Relaxed structures: SrCaPt8B2

One point defect at a time was put into SrCaPt8B2: Pt-on-B antisite; Pt vacancy (6-fold site); Pt vacancy (13-fold site). The perfect cell has 36 atoms. Its lattice was held, and the atoms relaxed.

SrCaPt8B2 (P-31m), relaxed in r2SCAN:
{"group": "P-31m", "cell": {"a": 5.507, "c": 7.517}, "sites": [["B", "2d", "1/3", "2/3", 0.5], ["Ca", "1b", 0, 0, 0.5], ["Pt", "2c", "1/3", "2/3", 0], ["Pt", "6k", 0, 0.4999, 0.6967], ["Sr", "1a", 0, 0, 0]]}

SrCaPt8B2 (P-31m), relaxed in PBEsol:
{"group": "P-31m", "cell": {"a": 5.472, "c": 7.478}, "sites": [["B", "2d", "1/3", "2/3", 0.5], ["Ca", "1b", 0, 0, 0.5], ["Pt", "2c", "1/3", "2/3", 0], ["Pt", "6k", 0, 0.4999, 0.6976], ["Sr", "1a", 0, 0, 0]]}

SrCaPt8B2 (P-31m), relaxed in r2SCAN+D3(BJ):
{"group": "P-31m", "cell": {"a": 5.477, "c": 7.488}, "sites": [["B", "2d", "1/3", "2/3", 0.5], ["Ca", "1b", 0, 0, 0.5], ["Pt", "2c", "1/3", "2/3", 0], ["Pt", "6k", 0, 0.4998, 0.6973], ["Sr", "1a", 0, 0, 0]]}

A neutral Pt-on-B antisite in SrCaPt8B2 (P-31m), 36-atom cell, relaxed in r2SCAN:
{"group": "R32", "cell": {"a": 9.538, "c": 22.55}, "sites": [["B", "6c", 0, 0, 0.3286], ["B", "9d", 0, 0.3186, 0], ["Ca", "9d", 0, 0.6815, 0], ["Pt", "3a", 0, 0, 0], ["Pt", "3b", 0, 0, 0.5], ["Pt", "6c", 0, 0, 0.1706], ["Pt", "9e", 0, 0.2873, 0.5], ["Pt", "18f", 0.0012, 0.18, 0.9185], ["Pt", "18f", 0.0015, 0.1666, 0.3939], ["Pt", "18f", 0.0067, 0.1713, 0.2672], ["Sr", "9e", 0, 0.6517, 0.5]]}

A neutral Pt-on-B antisite in SrCaPt8B2 (P-31m), 36-atom cell, relaxed in PBEsol:
{"group": "R32", "cell": {"a": 9.478, "c": 22.434}, "sites": [["B", "6c", 0, 0, 0.3288], ["B", "9d", 0, 0.3149, 0], ["Ca", "9d", 0, 0.6808, 0], ["Pt", "3a", 0, 0, 0], ["Pt", "3b", 0, 0, 0.5], ["Pt", "6c", 0, 0, 0.1714], ["Pt", "9e", 0, 0.2887, 0.5], ["Pt", "18f", 0.0006, 0.1784, 0.9181], ["Pt", "18f", 0.0006, 0.1663, 0.3941], ["Pt", "18f", 0.006, 0.1717, 0.2673], ["Sr", "9e", 0, 0.6523, 0.5]]}

A neutral Pt-on-B antisite in SrCaPt8B2 (P-31m), 36-atom cell, relaxed in r2SCAN+D3(BJ):
{"group": "R32", "cell": {"a": 9.486, "c": 22.465}, "sites": [["B", "6c", 0, 0, 0.1713], ["B", "9e", 0, 0.3171, 0.5], ["Ca", "9e", 0, 0.6809, 0.5], ["Pt", "3a", 0, 0, 0], ["Pt", "3b", 0, 0, 0.5], ["Pt", "6c", 0, 0, 0.329], ["Pt", "9d", 0, 0.288, 0], ["Pt", "18f", 0.001, 0.1664, 0.894], ["Pt", "18f", 0.0016, 0.1795, 0.4183], ["Pt", "18f", 0.0066, 0.1715, 0.7672], ["Sr", "9d", 0, 0.6523, 0]]}

A neutral Pt vacancy (6-fold site) in SrCaPt8B2 (P-31m), 36-atom cell, relaxed in r2SCAN:
{"group": "R32", "cell": {"a": 9.538, "c": 22.55}, "sites": [["B", "3a", 0, 0, 0], ["B", "6c", 0, 0, 0.3357], ["B", "9d", 0, 0.3368, 0], ["Ca", "9d", 0, 0.6665, 0], ["Pt", "6c", 0, 0, 0.1657], ["Pt", "9e", 0, 0.3365, 0.5], ["Pt", "18f", 0.0007, 0.168, 0.9348], ["Pt", "18f", 0.0012, 0.166, 0.2668], ["Pt", "18f", 0.0016, 0.169, 0.3997], ["Sr", "9e", 0, 0.6791, 0.5]]}

A neutral Pt vacancy (6-fold site) in SrCaPt8B2 (P-31m), 36-atom cell, relaxed in PBEsol:
{"group": "R32", "cell": {"a": 9.478, "c": 22.434}, "sites": [["B", "3a", 0, 0, 0], ["B", "6c", 0, 0, 0.3362], ["B", "9d", 0, 0.3376, 0], ["Ca", "9d", 0, 0.6661, 0], ["Pt", "6c", 0, 0, 0.1658], ["Pt", "9e", 0, 0.3411, 0.5], ["Pt", "18f", 0.0009, 0.1682, 0.9347], ["Pt", "18f", 0.0011, 0.1658, 0.2668], ["Pt", "18f", 0.0017, 0.1689, 0.4005], ["Sr", "9e", 0, 0.6811, 0.5]]}

A neutral Pt vacancy (6-fold site) in SrCaPt8B2 (P-31m), 36-atom cell, relaxed in r2SCAN+D3(BJ):
{"group": "R32", "cell": {"a": 9.486, "c": 22.465}, "sites": [["B", "3a", 0, 0, 0], ["B", "6c", 0, 0, 0.3359], ["B", "9d", 0, 0.3374, 0], ["Ca", "9d", 0, 0.6663, 0], ["Pt", "6c", 0, 0, 0.1657], ["Pt", "9e", 0, 0.3378, 0.5], ["Pt", "18f", 0.0007, 0.1681, 0.9347], ["Pt", "18f", 0.0013, 0.1661, 0.2668], ["Pt", "18f", 0.0017, 0.1686, 0.4004], ["Sr", "9e", 0, 0.6799, 0.5]]}

A neutral Pt vacancy (13-fold site) in SrCaPt8B2 (P-31m), 36-atom cell, relaxed in r2SCAN:
35
Lattice="2.7533 -4.7688 -7.5168 -5.5065 0 -7.5168 2.7533 4.7688 -7.5168" pbc="T T T"
Ca 0.033 0 -18.832
Pt 2.755 0 -17.351
Pt -1.374 -2.389 -17.344
Pt -1.374 2.389 -17.344
Sr -0.012 0 -15.074
Pt 0.014 -3.009 -14.996
Pt -2.723 -1.743 -15.024
Pt -2.723 1.743 -15.024
Pt 0.014 3.009 -14.996
Pt -2.819 0 -12.84
Pt 2.814 0 -12.829
Pt -1.345 -2.414 -12.703
Pt 1.339 -2.42 -12.699
Pt -1.345 2.414 -12.703
Pt 1.339 2.42 -12.699
B 0.001 -3.211 -11.269
B -2.76 -1.507 -11.276
B 2.756 -1.537 -11.276
Ca -0.005 0 -11.281
B -2.76 1.507 -11.276
B 2.756 1.537 -11.276
B 0.001 3.211 -11.269
Pt -1.387 -2.386 -9.828
Pt 1.388 -2.389 -9.81
Pt -1.387 2.386 -9.828
Pt 1.388 2.389 -9.81
Pt -2.751 0 -9.696
Pt 2.754 0 -9.747
Pt -0.04 -3.044 -7.52
Sr 0.009 0 -7.535
Pt -0.04 3.044 -7.52
Pt 1.376 -2.382 -5.214
Pt 1.376 2.382 -5.214
Ca -0.024 0 -3.779
Sr 0.002 0 -0.026

A neutral Pt vacancy (13-fold site) in SrCaPt8B2 (P-31m), 36-atom cell, relaxed in PBEsol:
35
Lattice="2.736 -4.7389 -7.4781 -5.4721 0 -7.4781 2.736 4.7389 -7.4781" pbc="T T T"
Ca 0.028 0 -18.733
Pt -1.365 -2.374 -17.252
Pt -1.365 2.374 -17.252
Pt 2.739 0 -17.237
Sr -0.012 0 -14.989
Pt 0.012 -2.992 -14.919
Pt -2.701 -1.737 -14.947
Pt -2.701 1.737 -14.947
Pt 0.012 2.992 -14.919
Pt -2.797 0 -12.791
Pt 2.791 0 -12.774
Pt -1.337 -2.399 -12.64
Pt 1.333 -2.406 -12.639
Pt -1.337 2.399 -12.64
Pt 1.333 2.406 -12.639
B 0.003 -3.209 -11.215
B -2.743 -1.485 -11.22
B 2.737 -1.52 -11.219
Ca -0.005 0 -11.224
B -2.743 1.485 -11.22
B 2.737 1.52 -11.219
B 0.003 3.209 -11.215
Pt -1.378 -2.372 -9.78
Pt 1.379 -2.375 -9.756
Pt -1.378 2.372 -9.78
Pt 1.379 2.375 -9.756
Pt 2.737 0 -9.682
Pt -2.734 0 -9.629
Pt -0.046 -3.024 -7.481
Sr 0.014 0 -7.5
Pt -0.046 3.024 -7.481
Pt 1.367 -2.367 -5.194
Pt 1.367 2.367 -5.194
Ca -0.018 0 -3.756
Sr -0.004 0 -0.023

A neutral Pt vacancy (13-fold site) in SrCaPt8B2 (P-31m), 36-atom cell, relaxed in r2SCAN+D3(BJ):
35
Lattice="2.7383 -4.7428 -7.4883 -5.4766 0 -7.4883 2.7383 4.7428 -7.4883" pbc="T T T"
Ca 0.029 0 -18.756
Pt -1.366 -2.376 -17.273
Pt 2.74 0 -17.273
Pt -1.366 2.376 -17.273
Pt -2.709 -1.728 -14.968
Sr -0.015 0 -15.016
Pt -2.709 1.728 -14.968
Pt 0.016 -3.026 -14.935
Pt 0.016 3.026 -14.935
Pt -2.795 0 -12.797
Pt 2.788 0 -12.779
Pt -1.339 -2.415 -12.661
Pt 1.334 -2.42 -12.656
Pt -1.339 2.415 -12.661
Pt 1.334 2.42 -12.656
B 0 -3.21 -11.233
B -2.741 -1.5 -11.236
B 2.739 -1.532 -11.232
Ca -0.005 0 -11.241
B -2.741 1.5 -11.236
B 2.739 1.532 -11.232
B 0 3.21 -11.233
Pt -1.378 -2.375 -9.788
Pt 1.378 -2.378 -9.771
Pt -1.378 2.375 -9.788
Pt 1.378 2.378 -9.771
Pt -2.734 0 -9.66
Pt 2.737 0 -9.706
Pt -0.042 -3.04 -7.49
Sr 0.015 0 -7.506
Pt -0.042 3.04 -7.49
Pt 1.369 -2.37 -5.199
Pt 1.369 2.37 -5.199
Ca -0.022 0 -3.764
Sr 0 0 -0.021
